Relaxed point defects in HfZrO4 (P-4m2)

Each is one defect in a periodic cell, named by the atoms that it adds and removes. Nearby atoms may have rearranged, and its site needn't be the most stable one. Unless it was free, the lattice is the bulk crystal's, which may come from another functional.

One interstitial N atom (Hf10NO40Zr10, charge -3), relaxed in r2SCAN:
61
Lattice="3.5889 7.1778 -5.2154 3.5889 7.1778 5.2154 7.1778 -3.5889 -5.2154" pbc="T T T"
Zr 8.969 2.087 -7.936
Zr 9.271 5.386 -7.715
O 7.242 5.694 -7.087
O 7.282 1.673 -6.711
O 11.029 5.691 -6.589
O 8.852 3.703 -6.288
O 9.119 7.261 -6.257
O 12.607 7.583 -5.89
Hf 7.007 -0.031 -5.367
Hf 7.166 7.126 -5.416
Hf 7.21 3.411 -5.069
Hf 10.82 7.157 -5.016
Hf 3.592 7.173 -4.936
O 7.588 5.337 -4.545
O 7.296 -1.675 -4.15
O 10.704 5.224 -4.201
O 7.262 8.828 -4.176
O 10.687 9.112 -4.179
O 7.086 1.602 -4.134
O 3.478 5.257 -4.147
O 5.697 6.913 -3.845
O 12.256 11.022 -3.848
O 5.265 -0.105 -3.724
O 8.845 3.405 -3.656
O 5.51 3.689 -3.726
O 9.169 7.163 -3.604
O 12.254 7.236 -3.348
Zr 8.907 5.265 -2.779
Zr 5.393 8.674 -2.721
Zr 5.388 1.792 -2.575
N 3.593 7.175 -2.61
Zr 8.975 8.967 -2.645
Zr 5.091 5.374 -2.497
Zr 9.09 1.725 -2.441
O 7.121 5.073 -1.872
O 3.582 1.6 -1.614
O 7.193 1.991 -1.617
O 10.588 5.518 -1.569
O 7.362 12.433 -1.563
O 7.078 9.094 -1.495
O 3.331 5.074 -1.37
O 5.508 7.063 -1.068
O 8.785 7.277 -1.084
O 9.165 10.675 -1.089
O 1.643 0.07 -1.016
O 5.244 3.508 -1.043
O 9.132 3.523 -1.021
O 1.755 3.183 -0.675
Hf 3.589 7.174 -0.283
Hf 7.2 3.638 -0.204
Hf 7.355 10.794 -0.153
Hf 7.151 7.35 0.15
Hf 3.542 3.605 0.199
O 6.777 5.424 0.673
O 3.662 5.537 1.018
O 7.278 9.161 1.083
O 5.192 3.597 1.611
O 5.522 7.356 1.567
O 2.108 3.527 1.869
Zr 5.456 5.492 2.438
Zr 5.273 9.04 2.776

One interstitial C atom (CHf10O40Zr10, charge +2), loosely relaxed in r2SCAN:
61
Lattice="3.5889 7.1778 -5.2154 3.5889 7.1778 5.2154 7.1778 -3.5889 -5.2154" pbc="T T T"
C 10.004 4.444 -9.395
O 9.175 3.873 -8.577
Zr 9.039 1.737 -7.902
Zr 8.938 5.641 -7.367
O 7.294 1.814 -6.723
O 10.881 5.452 -6.67
O 7.085 5.318 -6.649
O 12.586 7.23 -6.311
O 8.995 3.775 -6.072
O 8.958 7.096 -5.901
Hf 7.359 0.119 -5.388
Hf 7.036 7.228 -5.245
Hf 7.211 3.663 -5.15
Hf 10.853 7.172 -5.069
O 3.48 5.353 -4.358
O 7.082 1.722 -4.152
O 11.017 9.124 -4.195
O 10.8 5.266 -4.109
O 7.233 5.536 -4.108
O 7.261 8.877 -4.062
O 6.639 -1.473 -3.967
O 5.262 7.292 -3.906
O 5.41 3.7 -3.761
O 12.489 7.139 -3.692
O 8.784 3.556 -3.57
O 9.397 7.202 -3.399
O 4.849 0.089 -3.294
Zr 8.815 1.729 -2.651
Zr 5.291 1.951 -2.665
Zr 5.456 5.506 -2.668
Zr 9.048 5.356 -2.569
Zr 5.5 8.971 -2.519
Zr 9.051 8.99 -2.537
O 3.634 5.742 -1.792
O 7.042 1.761 -1.546
O 7.231 5.371 -1.538
O 7.24 9.018 -1.52
O 1.905 -0.066 -1.359
O 3.57 1.811 -1.444
O 10.88 5.361 -1.425
O 1.956 3.741 -1.166
O 5.289 3.704 -1.168
O 5.527 7.218 -1.162
O 8.958 3.457 -1.072
O 9.026 10.718 -1.104
O 9.034 7.221 -0.846
Hf 7.074 3.583 -0.169
Hf 3.709 7.142 -0.12
Hf 7.233 10.738 -0.117
Hf 3.612 3.459 0.057
Hf 7.248 7.128 0.1
O 3.592 5.343 0.845
O 7.151 5.261 1.007
O 7.124 9.063 1.025
O 1.742 3.462 1.404
O 5.381 3.486 1.413
O 5.43 7.122 1.38
Zr 5.483 5.295 2.417
Zr 5.417 8.895 2.49
O 3.617 5.268 3.41
Hf 3.734 6.858 4.752

One interstitial C atom (CHf10O40Zr10, charge +3, atomic moments summing to 0.8 μB), loosely relaxed in r2SCAN:
61
Lattice="3.5889 7.1778 -5.2154 3.5889 7.1778 5.2154 7.1778 -3.5889 -5.2154" pbc="T T T"
O 9.028 3.73 -8.537
Zr 9.017 1.682 -7.887
Zr 9.008 5.606 -7.504
O 7.25 1.767 -6.754
O 10.896 5.449 -6.731
O 7.21 5.346 -6.649
O 9.083 7.249 -6.149
O 9.005 3.792 -5.963
Hf 7.272 0.067 -5.374
Hf 7.285 7.234 -5.177
Hf 7.205 3.674 -5.114
Hf 10.91 7.148 -5.143
O 3.56 5.346 -4.311
O 6.554 -1.712 -4.217
O 7.175 1.744 -4.2
O 10.786 5.346 -4.151
O 10.88 9.036 -4.181
O 7.18 5.496 -4.106
O 7.225 8.958 -4.106
O 5.282 7.275 -3.857
O 8.791 -0.219 -3.839
O 5.406 3.629 -3.733
O 9.082 7.208 -3.625
O 5.109 0.091 -3.48
O 8.814 3.59 -3.305
Zr 8.922 1.638 -2.774
Zr 5.396 1.893 -2.616
Zr 5.417 5.449 -2.648
Zr 9.03 5.443 -2.555
Zr 9.062 8.997 -2.603
Zr 5.526 8.914 -2.539
O 3.589 5.666 -1.709
O 7.215 2.028 -1.563
O 3.624 1.841 -1.507
O 7.195 5.311 -1.513
O 10.902 5.28 -1.497
O 7.274 9.028 -1.534
O 2.08 -0.037 -1.266
O 1.859 3.65 -1.193
O 5.452 10.854 -1.153
O 5.233 3.728 -1.137
O 5.514 7.199 -1.143
O 9.032 10.808 -1.097
O 9.006 7.148 -1.007
O 9.039 3.907 -0.392
Hf 7.544 14.084 -0.338
Hf 6.925 3.59 -0.075
Hf 3.698 7.134 -0.07
Hf 7.239 10.701 -0.058
Hf 3.534 3.49 -0.015
Hf 7.248 7.11 0.074
C 9.571 4.268 0.808
O 3.352 5.321 0.88
O 7.122 8.987 1.007
O 7.16 5.318 1.081
O 5.361 3.565 1.431
O 5.36 7.092 1.419
O 5.383 10.725 1.458
Zr 5.565 5.328 2.546
Zr 5.455 8.887 2.508
O 3.629 5.502 3.47

One interstitial C atom (CHf24O96Zr24, charge +4), relaxed in r2SCAN:
145
Lattice="0 -7.1778 -10.4308 7.1778 10.7667 0 7.1778 -10.7667 0" pbc="T T T"
Hf 3.568 -10.706 -10.362
Hf 10.799 -10.713 -10.367
Hf 7.183 -7.186 -10.404
Hf 7.181 -14.184 -10.327
O 7.179 -16.226 -9.621
O 7.169 1.64 -9.465
O 7.175 -8.973 -9.393
O 3.317 -8.805 -9.378
O 11.032 -8.814 -9.376
O 7.182 -5.365 -9.384
O 7.183 -1.889 -9.417
O 3.53 -1.803 -9.418
O 10.819 -1.799 -9.415
O 7.172 -12.392 -9.342
O 3.426 -5.48 -9.328
O 10.932 -5.485 -9.323
O 5.384 -7.169 -8.914
O 8.974 -7.172 -8.917
O 5.249 -3.647 -8.856
O 9.119 -3.647 -8.853
O 5.332 -0.073 -8.853
O 9.143 -10.653 -8.845
O 5.195 -10.648 -8.831
O 1.695 -3.533 -8.813
O 12.656 -3.532 -8.818
O 9.024 -0.064 -8.85
O 1.171 -7.062 -8.684
O 13.189 -7.06 -8.68
C 7.181 4.443 -8.53
Zr 8.992 -12.451 -7.823
Zr 5.385 -12.449 -7.821
Zr 8.992 -8.92 -7.751
Zr 5.475 -5.402 -7.831
Zr 8.901 -5.406 -7.838
Zr 5.376 -1.86 -7.797
Zr 9.008 -1.857 -7.8
Zr 5.409 1.674 -7.801
Zr 8.972 1.682 -7.792
Zr 5.392 -8.917 -7.747
Zr 2.102 -5.222 -7.685
Zr 12.265 -5.221 -7.685
O 7.184 5.144 -7.334
O 7.19 -8.985 -6.772
O 7.189 -1.67 -6.811
O 7.188 -12.603 -6.736
O 3.579 -8.935 -6.745
O 10.8 -8.937 -6.746
O 7.19 -5.37 -6.733
O 3.786 -5.298 -6.659
O 10.581 -5.293 -6.657
O 3.564 -1.849 -6.749
O 10.811 -1.836 -6.746
O 7.185 1.876 -6.745
O 5.377 0.054 -6.252
O 5.398 -10.75 -6.225
O 8.985 -10.754 -6.231
O 5.413 -7.193 -6.228
O 8.966 -7.201 -6.229
O 1.859 -6.999 -6.215
O 12.513 -6.993 -6.212
O 1.782 -3.748 -6.194
O 12.589 -3.742 -6.198
O 5.447 -3.485 -6.206
O 8.927 -3.471 -6.204
O 8.996 0.061 -6.25
Hf 7.194 -10.719 -5.204
Hf 3.614 -7.162 -5.174
Hf 7.192 -7.161 -5.163
Hf 10.767 -7.164 -5.171
Hf 3.642 -3.574 -5.168
Hf 7.188 -3.589 -5.165
Hf 10.727 -3.572 -5.167
Hf 3.597 0.035 -5.17
Hf 7.189 -0.02 -5.232
Hf 10.783 0.036 -5.173
Hf 7.187 3.552 -5.204
Hf 7.185 -14.214 -5.122
O 7.179 5.415 -4.405
O 7.185 -8.953 -4.204
O 3.593 -1.788 -4.163
O 7.186 -1.792 -4.183
O 10.77 -1.782 -4.165
O 3.622 1.825 -4.162
O 7.179 1.767 -4.185
O 10.743 1.829 -4.163
O 7.182 -12.465 -4.147
O 3.561 -5.373 -4.138
O 7.186 -5.37 -4.146
O 10.809 -5.371 -4.141
O 5.371 -0.009 -3.675
O 8.99 -0.002 -3.676
O 5.386 -7.169 -3.628
O 8.98 -7.169 -3.628
O 1.76 -3.556 -3.641
O 5.362 -3.604 -3.638
O 9.009 -3.604 -3.639
O 12.604 -3.555 -3.645
O 1.866 0.021 -3.645
O 12.497 0.022 -3.644
O 5.449 3.588 -3.649
O 8.906 3.592 -3.649
Zr 5.381 -8.962 -2.583
Zr 8.98 -8.961 -2.585
Zr 5.384 -5.385 -2.561
Zr 8.98 -5.383 -2.564
Zr 1.87 -1.774 -2.611
Zr 5.405 -1.795 -2.631
Zr 8.967 -1.789 -2.634
Zr 12.501 -1.776 -2.611
Zr 5.406 1.802 -2.629
Zr 8.96 1.809 -2.628
Zr 5.35 5.388 -2.626
Zr 9.013 5.391 -2.623
O 7.182 -9.286 -1.689
O 7.184 -1.882 -1.566
O 7.183 1.833 -1.554
O 7.182 5.345 -1.628
O 7.184 8.956 -1.622
O 3.605 -5.503 -1.538
O 10.759 -5.498 -1.539
O 7.184 -5.437 -1.489
O 3.661 -1.826 -1.52
O 10.712 -1.819 -1.523
O 10.744 1.747 -1.519
O 3.62 1.751 -1.52
O 5.465 -0.022 -1.076
O 8.9 -0.028 -1.076
O 5.448 -7.282 -0.976
O 8.917 -7.286 -0.974
O 5.369 -3.653 -0.985
O 8.998 -3.645 -0.994
O 1.88 -0.103 -0.992
O 12.486 -0.1 -0.989
O 5.37 3.567 -1.011
O 8.994 3.565 -1.008
O 5.374 7.143 -1.02
O 8.992 7.14 -1.017
Hf 7.183 10.533 -0.277
Hf 7.188 -3.51 -0.071
Hf 3.708 0.018 -0.104
Hf 10.659 0.014 -0.105
Hf 7.181 3.56 -0.092
Hf 3.576 3.602 -0.005
Hf 10.788 3.605 -0.002
Hf 7.183 7.056 -0.033

One interstitial C atom (CHf24O96Zr24), relaxed in r2SCAN:
145
Lattice="0 -7.1778 -10.4308 7.1778 10.7667 0 7.1778 -10.7667 0" pbc="T T T"
Hf 7.193 -10.778 -10.376
Hf 3.655 -7.199 -10.426
Hf 7.201 -7.174 -10.39
Hf 10.74 -7.193 -10.421
Hf 7.197 -3.55 -10.424
Hf 7.194 0.076 -10.422
O 3.801 -9.034 -9.476
O 10.577 -9.028 -9.467
O 7.181 -1.709 -9.475
O 7.185 -16.28 -9.441
O 7.195 -12.621 -9.427
O 7.194 -8.969 -9.412
O 7.188 -5.361 -9.406
O 3.714 -5.332 -9.407
O 10.66 -5.315 -9.409
O 3.646 -1.767 -9.417
O 10.719 -1.762 -9.415
O 7.173 1.929 -9.399
O 2.175 -7.224 -8.92
O 8.941 -7.155 -8.852
O 12.156 -7.213 -8.877
O 1.863 -3.586 -8.936
O 12.518 -3.576 -8.935
O 5.409 0.103 -8.859
O 8.941 0.106 -8.859
O 5.501 -10.82 -8.839
O 8.889 -10.82 -8.842
O 5.432 -7.162 -8.849
O 5.482 -3.536 -8.838
O 8.877 -3.53 -8.83
C 7.182 4.679 -7.968
Zr 2.023 -5.387 -7.873
Zr 12.346 -5.377 -7.861
Zr 5.445 -5.343 -7.854
Zr 8.926 -5.342 -7.851
Zr 5.381 -12.592 -7.816
Zr 8.994 -12.598 -7.821
Zr 5.389 -8.991 -7.831
Zr 8.98 -8.992 -7.833
Zr 5.392 -1.72 -7.838
Zr 8.973 -1.712 -7.832
Zr 5.402 1.886 -7.801
Zr 8.955 1.891 -7.802
O 7.187 -15.64 -7.197
O 7.184 -12.597 -6.792
O 7.185 -9.058 -6.792
O 3.576 -8.959 -6.804
O 10.791 -8.958 -6.789
O 3.618 -1.742 -6.805
O 7.182 -1.72 -6.8
O 10.752 -1.728 -6.803
O 3.724 -5.421 -6.713
O 7.187 -5.376 -6.742
O 10.644 -5.423 -6.703
O 7.181 1.817 -6.723
O 5.38 -10.771 -6.221
O 8.992 -10.773 -6.231
O 5.428 -7.267 -6.224
O 8.945 -7.267 -6.226
O 1.881 -3.553 -6.231
O 12.49 -3.554 -6.227
O 5.413 -3.537 -6.223
O 8.963 -3.528 -6.217
O 5.393 0.02 -6.219
O 8.972 0.019 -6.215
O 5.395 3.676 -6.19
O 8.984 3.663 -6.206
Hf 7.185 -14.306 -5.277
Hf 7.188 -10.741 -5.242
Hf 3.636 -7.188 -5.227
Hf 7.186 -7.198 -5.201
Hf 10.735 -7.184 -5.227
Hf 3.63 -3.611 -5.2
Hf 7.184 -3.611 -5.214
Hf 10.738 -3.613 -5.196
Hf 7.177 -0.051 -5.233
Hf 3.593 -0.007 -5.22
Hf 10.768 -0.018 -5.216
Hf 7.188 3.465 -5.16
O 7.222 5.373 -4.424
O 7.207 -12.551 -4.227
O 7.195 -8.977 -4.189
O 3.592 -5.409 -4.178
O 7.195 -5.391 -4.182
O 10.815 -5.403 -4.172
O 3.588 -1.81 -4.216
O 7.197 -1.818 -4.192
O 10.812 -1.82 -4.208
O 7.203 1.709 -4.15
O 3.62 1.798 -4.196
O 10.788 1.793 -4.207
O 5.397 -7.183 -3.652
O 9.008 -7.178 -3.657
O 1.803 -3.607 -3.66
O 12.629 -3.608 -3.652
O 1.832 0.003 -3.664
O 5.389 -3.607 -3.64
O 9.007 -3.609 -3.636
O 5.385 -0.03 -3.638
O 9.033 -0.032 -3.636
O 12.572 -0.006 -3.649
O 5.488 3.556 -3.62
O 8.937 3.551 -3.633
Zr 1.845 -1.812 -2.66
Zr 5.373 -8.985 -2.621
Zr 9.025 -8.98 -2.623
Zr 5.403 -5.394 -2.602
Zr 8.986 -5.394 -2.594
Zr 5.423 -1.808 -2.6
Zr 8.97 -1.809 -2.594
Zr 12.548 -1.815 -2.647
Zr 5.42 1.76 -2.582
Zr 8.977 1.758 -2.585
Zr 5.396 5.36 -2.628
Zr 8.993 5.357 -2.647
O 7.201 5.411 -1.653
O 7.2 -9.017 -1.573
O 7.194 -5.48 -1.556
O 3.598 -5.392 -1.571
O 10.79 -5.396 -1.567
O 7.194 -1.866 -1.555
O 3.626 -1.802 -1.592
O 10.765 -1.799 -1.584
O 3.625 1.781 -1.552
O 10.769 1.775 -1.559
O 7.198 9.014 -1.599
O 7.199 1.847 -1.538
O 1.862 -0.019 -1.067
O 5.392 -7.21 -1.039
O 8.994 -7.212 -1.041
O 5.409 -3.657 -1.008
O 8.977 -3.652 -1.009
O 5.457 -0.008 -1.026
O 8.936 -0.009 -1.03
O 12.544 -0.018 -1.034
O 5.401 3.623 -0.999
O 8.991 3.619 -0.999
O 5.403 7.214 -1.016
O 8.983 7.222 -1.019
Hf 7.215 -10.821 -0.216
Hf 7.191 -7.157 -0.028
Hf 3.605 -3.594 -0.037
Hf 10.777 -3.589 -0.026
Hf 3.601 3.624 -0.015
Hf 10.788 3.633 -0.018

One interstitial C atom (CHf24O96Zr24, charge +1, atomic moments summing to 0.8 μB), loosely relaxed in r2SCAN:
145
Lattice="0 -7.1778 -10.4308 7.1778 10.7667 0 7.1778 -10.7667 0" pbc="T T T"
Hf 7.165 -10.778 -10.387
Hf 7.172 -7.189 -10.412
Hf 10.71 -7.203 -10.421
O 7.219 -16.276 -9.452
O 3.8 -9.03 -9.474
O 10.621 -9.028 -9.458
O 7.208 -1.712 -9.491
O 7.191 -12.631 -9.431
O 7.207 -8.977 -9.418
O 7.204 -5.364 -9.426
O 3.739 -5.323 -9.41
O 10.663 -5.329 -9.405
O 3.667 -1.764 -9.431
O 10.744 -1.77 -9.426
O 7.216 1.923 -9.41
O 8.914 -10.824 -8.855
O 2.232 -7.198 -8.858
O 5.463 -7.164 -8.863
O 8.962 -7.164 -8.861
O 12.233 -7.194 -8.917
O 1.91 -3.599 -8.923
O 12.512 -3.613 -8.937
O 5.515 -3.529 -8.858
O 8.911 -3.533 -8.863
O 5.45 0.1 -8.871
O 8.995 0.095 -8.876
O 5.505 -10.821 -8.844
C 7.212 4.766 -8.098
Zr 2.155 -5.368 -7.853
Zr 12.25 -5.376 -7.856
Zr 5.496 -5.341 -7.896
Zr 8.896 -5.342 -7.884
Zr 5.393 -12.598 -7.835
Zr 8.997 -12.597 -7.831
Zr 5.397 -8.992 -7.832
Zr 8.985 -8.995 -7.829
Zr 5.399 -1.724 -7.84
Zr 8.984 -1.724 -7.843
Zr 5.408 1.872 -7.818
Zr 8.976 1.869 -7.813
O 7.192 -15.655 -7.284
O 7.195 -12.621 -6.797
O 7.191 -9.072 -6.795
O 3.585 -8.947 -6.792
O 10.805 -8.916 -6.796
O 3.613 -1.765 -6.803
O 10.768 -1.76 -6.807
O 7.193 -1.675 -6.821
O 3.796 -5.392 -6.711
O 7.19 -5.377 -6.745
O 10.606 -5.403 -6.719
O 7.191 1.846 -6.742
O 12.497 -3.619 -6.251
O 5.383 -10.781 -6.237
O 9.002 -10.77 -6.232
O 5.435 -7.283 -6.228
O 8.942 -7.27 -6.225
O 1.885 -3.623 -6.243
O 5.435 -3.498 -6.233
O 8.95 -3.51 -6.237
O 5.386 0.04 -6.232
O 8.984 0.035 -6.235
O 5.406 3.733 -6.243
O 8.988 3.723 -6.226
Hf 7.193 -14.304 -5.282
Hf 7.191 -10.738 -5.243
Hf 3.647 -7.197 -5.227
Hf 7.19 -7.199 -5.199
Hf 10.744 -7.198 -5.229
Hf 3.653 -3.597 -5.203
Hf 7.192 -3.607 -5.207
Hf 10.734 -3.596 -5.207
Hf 3.603 -0.012 -5.214
Hf 7.189 -0.049 -5.245
Hf 10.778 -0.009 -5.233
Hf 7.194 3.476 -5.182
O 7.185 5.376 -4.434
O 7.176 -12.556 -4.235
O 7.18 -8.977 -4.188
O 3.568 -5.402 -4.191
O 7.181 -5.389 -4.188
O 10.785 -5.398 -4.196
O 3.558 -1.809 -4.207
O 7.174 -1.811 -4.199
O 10.793 -1.804 -4.215
O 7.17 1.719 -4.172
O 3.59 1.789 -4.202
O 10.767 1.791 -4.206
O 5.363 -7.181 -3.66
O 8.992 -7.186 -3.656
O 1.756 -3.602 -3.674
O 8.987 -3.6 -3.655
O 12.588 -3.604 -3.676
O 1.79 -0.003 -3.652
O 8.99 -0.027 -3.654
O 12.556 -0.002 -3.67
O 5.434 3.554 -3.665
O 8.908 3.55 -3.657
O 5.362 -3.603 -3.65
O 5.349 -0.032 -3.649
Zr 1.811 -1.819 -2.656
Zr 12.514 -1.815 -2.668
Zr 5.369 5.36 -2.66
Zr 8.965 5.359 -2.666
Zr 5.337 -8.982 -2.633
Zr 8.991 -8.982 -2.618
Zr 5.36 -5.39 -2.606
Zr 8.968 -5.39 -2.614
Zr 5.392 -1.803 -2.602
Zr 8.942 -1.8 -2.61
Zr 5.393 1.767 -2.602
Zr 8.951 1.763 -2.599
O 7.171 5.384 -1.668
O 7.157 -9.008 -1.565
O 7.167 -5.498 -1.574
O 3.557 -5.394 -1.583
O 10.771 -5.413 -1.585
O 7.17 -1.869 -1.558
O 3.594 -1.795 -1.587
O 10.734 -1.832 -1.59
O 3.599 1.764 -1.559
O 7.175 1.823 -1.557
O 10.741 1.782 -1.56
O 7.159 9.015 -1.606
O 12.493 -0.026 -1.074
O 5.355 -7.197 -1.049
O 8.977 -7.214 -1.042
O 5.385 -3.664 -1.016
O 8.949 -3.674 -1.023
O 1.816 -0.015 -1.029
O 5.43 -0.02 -1.036
O 8.925 -0.025 -1.04
O 5.385 3.602 -1.031
O 8.964 3.605 -1.03
O 5.384 7.197 -1.034
O 8.952 7.22 -1.038
Hf 7.14 -10.847 -0.237
Hf 7.159 -7.137 -0.08
Hf 3.569 -3.59 -0.038
Hf 10.747 -3.589 -0.046
Hf 3.63 -0.024 -0.006
Hf 3.588 3.637 -0.038
Hf 7.173 3.64 -0.024
Hf 10.747 3.632 -0.032
Hf 7.161 7.247 -0.007

One interstitial S atom (Hf10O40SZr10, charge -2), loosely relaxed in r2SCAN:
61
Lattice="3.5889 7.1778 -5.2154 3.5889 7.1778 5.2154 7.1778 -3.5889 -5.2154" pbc="T T T"
S 10.271 3.474 -8.378
Zr 8.716 1.724 -7.699
Zr 8.88 5.385 -7.646
O 10.831 5.624 -6.745
O 7.172 5.463 -6.487
O 8.819 -0.021 -6.352
O 9.031 7.256 -6.089
O 8.93 3.625 -6.01
Hf 11.034 7.284 -5.396
Hf 7.044 3.567 -5.251
Hf 7.128 0.029 -5.134
Hf 10.707 3.804 -5.056
Hf 7.311 7.068 -5.003
O 4.279 5.326 -4.683
O 7.711 -1.773 -4.466
O 7.351 9.017 -4.298
O 7.405 1.865 -4.191
O 10.957 5.636 -4.208
O 10.601 8.89 -4.193
O 7.267 5.192 -4.033
O 5.434 3.421 -3.736
O 5.859 7.173 -3.575
O 5.813 -0.044 -3.424
O 9.269 3.715 -3.421
O 8.76 7.161 -3.378
O 11.297 10.784 -2.996
Zr 9.102 1.767 -2.79
Zr 8.907 9.161 -2.782
Zr 5.263 5.387 -2.731
Zr 5.35 8.936 -2.715
Zr 5.497 1.78 -2.474
Zr 8.824 5.403 -2.376
O 3.558 4.823 -1.862
O 3.629 2.004 -1.697
O 10.776 5.249 -1.693
O 7.371 1.746 -1.588
O 7.208 8.844 -1.567
O 6.981 5.368 -1.404
O 10.513 8.814 -1.416
O 8.929 10.783 -1.217
O 5.654 10.858 -1.177
O 2.044 0.166 -1.119
O 5.185 7.146 -1.088
O 5.504 3.402 -0.991
O 8.926 3.754 -0.658
O 8.908 6.85 -0.72
Hf 3.575 3.601 -0.163
Hf 6.975 7.183 -0.135
Hf 7.277 10.643 0.038
Hf 7.119 3.724 0.206
O 3.365 5.461 0.674
O 7.179 8.855 1.014
O 7.246 5.651 1.201
O 5.204 3.835 1.435
O 5.565 10.961 1.378
O 1.977 3.572 1.483
O 5.27 7.198 1.488
Zr 5.407 9.035 2.576
Zr 5.546 5.49 2.662
O 3.682 5.752 3.363
Hf 3.757 7.221 4.94

One interstitial S atom (Hf10O40SZr10), loosely relaxed in r2SCAN:
61
Lattice="3.5889 7.1778 -5.2154 3.5889 7.1778 5.2154 7.1778 -3.5889 -5.2154" pbc="T T T"
Zr 9.008 1.845 -7.898
Zr 9.042 5.378 -7.917
O 10.768 5.847 -6.957
O 7.322 5.337 -6.777
O 7.226 1.885 -6.722
O 9.193 3.681 -6.383
O 8.781 -0.102 -6.257
O 8.848 7.266 -6.193
Hf 7.379 3.687 -5.378
Hf 10.698 7.161 -5.311
Hf 7.101 0.251 -5.156
Hf 7.117 7.197 -5.135
O 6.664 -1.69 -4.567
O 10.945 5.386 -4.363
O 7.145 1.999 -4.162
O 3.632 5.449 -4.175
O 10.786 8.899 -4.19
O 7.224 5.25 -4.126
O 7.344 9.095 -4.05
S 4.491 8.149 -3.976
O 9.116 3.564 -3.786
O 12.461 10.731 -3.781
O 8.836 0.032 -3.691
O 5.358 0.128 -3.686
O 9.02 7.081 -3.702
O 5.125 3.562 -3.421
O 9.299 10.729 -3.417
O 6.009 7.146 -3.342
Zr 8.831 1.813 -2.671
Zr 9.06 8.856 -2.675
Zr 5.339 5.349 -2.55
Zr 8.821 5.331 -2.6
Zr 5.246 1.762 -2.442
Zr 5.613 9.187 -2.226
O 10.694 4.945 -1.829
O 7.112 1.604 -1.602
O 3.57 5.32 -1.492
O 3.414 1.743 -1.417
O 7.08 5.416 -1.444
O 7.453 9.061 -1.335
O 8.68 3.504 -1.199
O 9.026 7.104 -1.115
O 1.819 -0.323 -0.957
O 5.31 3.488 -0.855
O 5.377 7.399 -0.935
O 5.499 10.805 -0.915
O 9.04 11.028 -0.788
Hf 10.543 3.391 -0.391
Hf 3.39 3.518 -0.037
Hf 7.231 7.19 0.04
Hf 7.074 3.621 0.148
Hf 3.672 7.046 0.138
Hf 7.289 10.748 0.186
O 3.683 5.218 1.044
O 7.207 5.446 1.074
O 7.077 8.919 1.145
O 5.341 7.103 1.604
O 5.499 10.806 1.628
Zr 5.305 8.979 2.525
Zr 5.436 5.35 2.716
O 3.483 5.393 3.559

One interstitial S atom (Hf10O40SZr10, charge +2), loosely relaxed in r2SCAN:
61
Lattice="3.5889 7.1778 -5.2154 3.5889 7.1778 5.2154 7.1778 -3.5889 -5.2154" pbc="T T T"
O 8.955 3.909 -8.663
Zr 9.042 1.754 -7.892
Zr 8.997 5.55 -7.253
O 7.297 1.877 -6.696
O 7.087 5.296 -6.628
O 10.918 5.388 -6.558
O 12.518 7.245 -6.267
O 9.007 3.749 -6.038
O 8.942 7.037 -5.846
Hf 7.399 0.198 -5.387
Hf 6.995 7.165 -5.274
Hf 7.177 3.644 -5.138
Hf 10.829 7.149 -5.005
O 3.422 5.262 -4.305
O 10.982 9.061 -4.159
O 7.058 1.705 -4.094
O 10.75 5.224 -4.052
O 7.214 5.518 -4.07
O 7.192 8.783 -4.063
O 5.164 7.223 -3.934
O 6.968 -1.321 -3.81
O 8.92 10.567 -3.777
O 5.41 3.657 -3.749
O 12.463 7.1 -3.643
O 8.753 3.512 -3.539
O 4.811 -0.05 -3.262
O 9.367 7.169 -3.348
Zr 5.238 1.881 -2.683
Zr 8.743 1.707 -2.559
Zr 9.039 5.308 -2.598
Zr 5.476 5.441 -2.618
Zr 5.424 8.933 -2.589
Zr 9.006 8.943 -2.473
O 3.636 5.813 -1.82
O 7.163 9.09 -1.563
O 6.951 1.712 -1.501
O 7.264 5.312 -1.508
O 3.529 1.748 -1.429
O 10.859 5.446 -1.39
O 1.822 -0.127 -1.349
O 5.236 3.675 -1.182
O 5.579 7.184 -1.182
O 1.997 3.806 -1.143
O 8.991 10.723 -1.083
O 8.913 3.316 -0.997
O 9.027 7.376 -0.784
Hf 7.318 13.918 -0.344
Hf 6.98 3.503 -0.127
Hf 3.773 7.117 -0.109
Hf 7.179 10.665 -0.124
Hf 3.602 3.408 0.112
Hf 7.243 7.049 0.135
S 9.578 4.86 0.598
O 3.733 5.321 0.834
O 6.875 5.225 0.95
O 7.136 9.013 1.04
O 1.864 3.537 1.437
O 5.414 7.156 1.392
Zr 5.414 5.269 2.42
Zr 5.377 8.87 2.52
O 3.568 5.256 3.446
